Relaxed point defects in Si2ON2 (Cmc21)

Each is one defect in a periodic cell, named by the atoms that it adds and removes. Nearby atoms may have rearranged, and its site needn't be the most stable one. Unless it was free, the lattice is the bulk crystal's, which may come from another functional.

O in place of one N atom (N31O17Si32, charge -1), loosely relaxed in r2SCAN:
80
Lattice="8.8851 -5.5014 0 -8.8851 -5.5014 0 0 -5.5014 -9.7122" pbc="T T T"
Si 2.87 -12.999 -9.708
Si 7.32 -10.143 -9.697
Si -2.847 -7.408 -9.69
Si -7.322 -10.282 -9.645
O 0.046 -9.946 -9.551
O 0.004 -15.321 -9.461
O 4.446 -12.661 -9.46
O -4.452 -12.565 -9.488
N -2.508 -14.402 -8.955
N -1.951 -11.662 -8.953
N 1.963 -11.745 -8.962
N 2.588 -9.016 -9.005
N -2.436 -8.914 -8.956
N 1.819 -6.328 -8.993
N 6.923 -11.641 -8.929
N -6.369 -9.011 -8.925
Si 0.886 -7.3 -7.662
Si 1.586 -11.873 -7.291
Si -1.56 -11.82 -7.286
Si -5.941 -9.084 -7.265
Si 2.842 -9.115 -7.293
Si -2.79 -9.046 -7.283
Si 5.973 -9.031 -7.283
Si -1.569 -6.235 -7.242
O 0.006 -12.197 -7.061
O -4.365 -9.373 -7.043
O 4.417 -9.356 -7.03
O 0.005 -6.129 -6.828
N 2.351 -7.654 -6.567
N 2.534 -13.08 -6.528
N -2.509 -13.032 -6.529
N 1.963 -10.386 -6.531
N -1.902 -10.307 -6.526
N 6.806 -10.272 -6.487
N -2.44 -7.542 -6.517
O -6.753 -10.204 -6.419
Si -1.561 -10.17 -4.852
Si 1.591 -10.209 -4.862
Si -2.833 -7.396 -4.853
Si 2.788 -7.446 -4.946
Si 5.968 -7.397 -4.862
Si 1.581 -4.681 -4.889
Si -1.573 -4.621 -4.866
Si -5.991 -7.443 -4.849
O 4.38 -7.122 -4.692
O 0.014 -4.278 -4.694
O 0.016 -9.911 -4.593
O -4.414 -7.114 -4.611
N -2.007 -11.654 -4.086
N 1.977 -11.705 -4.09
N -6.374 -8.951 -4.099
N -2.443 -8.901 -4.095
N 2.477 -8.95 -4.101
N 6.398 -8.885 -4.082
N 1.915 -6.195 -4.135
N -1.933 -6.137 -4.097
Si 1.589 -6.354 -2.454
Si -2.839 -9.061 -2.429
Si 2.852 -9.111 -2.43
Si -7.297 -6.355 -2.416
Si -1.563 -6.301 -2.43
Si 7.311 -6.315 -2.426
Si -2.873 -3.553 -2.418
Si 2.898 -3.605 -2.442
O -0.001 -12.167 -2.23
O -4.406 -9.411 -2.21
O 4.441 -9.397 -2.195
O 0.007 -6.638 -2.189
N -1.922 -10.302 -1.664
N -6.37 -7.61 -1.693
N 2.483 -7.606 -1.671
N -2.488 -7.546 -1.675
N 6.389 -7.547 -1.655
N 2.004 -4.867 -1.693
N -1.947 -4.798 -1.672
N 1.96 -10.359 -1.64
Si -2.879 -7.393 -0.004
Si -1.541 -4.664 -0.007
Si 1.625 -4.734 -0.025
Si 2.864 -1.948 -0.009

O in place of one N atom (N31O17Si32, atomic moments summing to 0.5 μB), loosely relaxed in r2SCAN:
80
Lattice="8.8851 -5.5014 0 -8.8851 -5.5014 0 0 -5.5014 -9.7122" pbc="T T T"
Si -7.322 -10.24 -9.671
Si 7.314 -10.159 -9.703
Si -2.868 -7.419 -9.701
O -4.432 -12.57 -9.482
O 4.435 -12.648 -9.455
O 0.034 -9.871 -9.497
O 0 -15.357 -9.449
N -2.497 -14.411 -8.958
N -1.932 -11.667 -8.958
N 1.947 -11.723 -8.964
N 2.557 -8.981 -8.984
N -2.457 -8.919 -8.95
N 1.871 -6.293 -8.996
N 2.499 -14.49 -8.928
N 6.921 -11.664 -8.938
Si 1.142 -7.118 -7.636
Si 1.576 -11.865 -7.291
Si -1.56 -11.82 -7.285
Si -5.969 -9.078 -7.266
Si -2.834 -9.069 -7.282
Si 2.878 -9.142 -7.29
Si 5.998 -9.035 -7.287
Si -1.638 -6.253 -7.253
O 0.004 -12.189 -7.045
O -4.404 -9.413 -7.039
O 4.442 -9.392 -7.036
O -0.048 -6.314 -6.886
N 2.404 -7.652 -6.558
N 2.527 -13.074 -6.529
N -2.509 -13.037 -6.532
N 1.949 -10.368 -6.533
N -1.91 -10.306 -6.528
N 6.846 -10.277 -6.498
N -2.484 -7.557 -6.522
O -6.816 -10.209 -6.441
Si -1.568 -10.169 -4.851
Si 1.579 -10.2 -4.858
Si 2.815 -7.441 -4.909
Si 5.987 -7.404 -4.861
Si 1.584 -4.673 -4.878
Si -1.574 -4.636 -4.859
Si -5.998 -7.433 -4.85
Si -2.851 -7.405 -4.846
O 4.398 -7.118 -4.682
O 0.014 -4.308 -4.702
O 0.008 -9.88 -4.604
O -4.427 -7.1 -4.602
N -1.986 -11.663 -4.091
N 1.958 -11.7 -4.096
N -6.372 -8.948 -4.103
N -2.466 -8.912 -4.096
N 2.484 -8.946 -4.104
N 6.401 -8.897 -4.087
N -1.935 -6.151 -4.101
N 1.926 -6.19 -4.132
Si -2.847 -9.069 -2.427
Si 2.862 -9.106 -2.431
Si -7.306 -6.349 -2.424
Si -1.563 -6.309 -2.431
Si 1.583 -6.348 -2.449
Si 7.311 -6.322 -2.426
Si -2.87 -3.563 -2.422
Si 2.894 -3.604 -2.443
O -0.001 -12.169 -2.205
O -4.416 -9.414 -2.192
O 4.444 -9.407 -2.194
O 0.007 -6.644 -2.19
N -1.926 -10.31 -1.666
N -6.369 -7.6 -1.698
N -2.486 -7.554 -1.677
N 2.486 -7.599 -1.674
N 6.383 -7.555 -1.661
N 1.98 -4.851 -1.689
N -1.936 -4.802 -1.672
N 1.957 -10.352 -1.647
Si 2.862 -7.475 0.001
Si -2.856 -7.4 -0.007
Si -1.547 -4.661 -0.004
Si 1.602 -4.712 -0.021
Si 2.902 -1.949 -0.036

O in place of one N atom (N63O33Si64, charge +1), relaxed in r2SCAN:
160
Lattice="-8.8851 0 9.7122 8.8851 0 9.7122 -8.8851 11.0029 0" pbc="T T T"
N -6.401 7.584 0.758
Si -2.898 1.938 2.419
Si -1.588 4.676 2.425
Si -6.012 7.417 2.423
Si -7.319 10.118 2.401
O -4.445 7.11 2.675
O -8.878 9.974 2.712
N -1.986 0.69 3.177
O 1.995 0.67 3.2
N -2.514 3.439 3.181
N -6.95 6.192 3.179
N -6.38 8.95 3.188
Si -1.597 0.836 4.838
Si 1.567 0.833 4.911
Si -6.021 3.579 4.853
Si -2.876 3.587 4.856
Si -7.32 6.327 4.854
Si -1.574 6.332 4.854
Si -11.75 9.08 4.855
Si -6.004 9.065 4.869
O 0.007 1.169 4.97
O -4.449 3.901 5.105
O -8.889 6.66 5.099
O -4.442 9.412 5.097
N -6.389 2.069 5.609
N -2.487 2.077 5.614
N 2.51 2.062 5.599
N -6.946 4.822 5.609
N -1.947 4.823 5.61
N -6.39 7.569 5.612
N -2.502 7.571 5.609
N -10.818 10.329 5.601
N -6.945 10.322 5.593
Si -6.015 1.924 7.278
Si -2.871 1.925 7.286
Si 2.877 1.922 7.294
Si -7.322 4.673 7.281
Si -1.578 4.674 7.283
Si 1.564 4.675 7.286
Si -11.758 7.427 7.283
Si -6.013 7.419 7.288
Si -2.87 7.425 7.283
Si -10.461 10.179 7.28
Si -7.314 10.171 7.289
Si -1.573 10.175 7.287
O -4.444 1.598 7.527
O 4.443 1.593 7.524
O -8.892 4.348 7.528
O -0.005 4.344 7.528
O -4.443 7.098 7.527
O -8.885 9.853 7.509
N -6.943 0.682 8.039
N -1.943 0.684 8.037
N 1.935 0.684 8.03
N -6.398 3.429 8.042
N -2.507 3.435 8.043
N 2.499 3.433 8.031
N -10.831 6.187 8.036
N -6.943 6.18 8.039
N -1.946 6.183 8.037
N 1.938 6.185 8.036
N -11.385 8.94 8.035
N -6.383 8.936 8.032
N -2.501 8.935 8.039
Si -7.329 0.832 9.697
Si -1.578 0.826 9.712
Si 1.563 0.831 9.712
Si 7.3 0.832 9.712
Si -11.762 3.584 9.705
Si -6.027 3.589 9.706
Si -2.878 3.576 9.715
Si 2.864 3.584 9.71
Si -10.462 6.331 9.709
Si -7.32 6.336 9.71
Si -1.579 6.328 9.71
Si 1.563 6.334 9.708
Si -14.887 9.08 9.706
Si -11.75 9.082 9.71
Si -6.014 9.083 9.712
Si -2.873 9.076 9.71
O -8.891 1.146 9.976
O -0.008 1.159 9.952
O -4.456 3.884 9.974
O 4.436 3.908 9.951
O -8.89 6.656 9.958
O -0.007 6.658 9.96
O -13.324 9.414 9.961
O -4.442 9.41 9.957
N -6.408 2.065 10.48
N -2.516 2.06 10.47
N 2.488 2.075 10.46
N 6.375 2.072 10.462
N -10.836 4.822 10.464
N -6.952 4.819 10.467
N -1.954 4.818 10.465
N 1.939 4.828 10.464
N -11.389 7.572 10.465
N -6.386 7.571 10.463
N -2.502 7.569 10.465
N -15.808 10.342 10.484
N -10.827 10.321 10.467
N -6.947 10.322 10.46
N -1.937 10.317 10.465
Si -2.862 1.913 12.145
Si 2.851 1.929 12.136
Si -5.973 1.975 12.114
Si -7.336 4.68 12.135
Si -1.581 4.673 12.137
Si 1.561 4.676 12.137
Si -11.753 7.429 12.139
Si -6.013 7.425 12.137
Si -2.868 7.424 12.137
Si -10.455 10.172 12.139
Si -7.315 10.175 12.137
Si -1.599 10.196 12.139
O -4.454 1.557 12.408
O 4.422 1.607 12.378
O -8.898 4.34 12.387
O -0.01 4.349 12.383
O -4.441 7.105 12.386
O -8.886 9.845 12.383
N -1.943 0.678 12.899
N 1.932 0.684 12.891
N -6.424 3.407 12.906
N -2.516 3.429 12.889
N 2.488 3.439 12.894
N -10.831 6.187 12.892
N -6.936 6.174 12.894
N -1.948 6.182 12.894
N -11.387 8.937 12.894
N -6.385 8.934 12.891
N -2.476 8.932 12.895
Si -1.572 0.827 14.573
Si 1.569 0.828 14.565
Si -6.019 3.593 14.577
Si -2.869 3.579 14.567
Si -7.316 6.336 14.566
Si -1.576 6.331 14.566
Si -11.748 9.081 14.568
Si -6.011 9.083 14.564
O -0.002 1.153 14.818
O -4.449 3.901 14.799
O -8.887 6.656 14.81
O -4.437 9.409 14.806
N -2.504 2.069 15.32
N -6.952 4.819 15.321
N -1.948 4.821 15.319
N -6.385 7.572 15.321
N -2.499 7.572 15.323
N -10.828 10.321 15.327
N -6.939 10.322 15.323
Si -2.868 1.924 16.995
Si -1.578 4.676 16.994
Si -6.017 7.425 16.994
Si -7.315 10.173 16.991
O -4.445 7.105 17.243
O -8.885 9.851 17.247
N -2.506 3.436 17.745
N -1.94 0.686 17.751
N -6.387 8.938 17.755
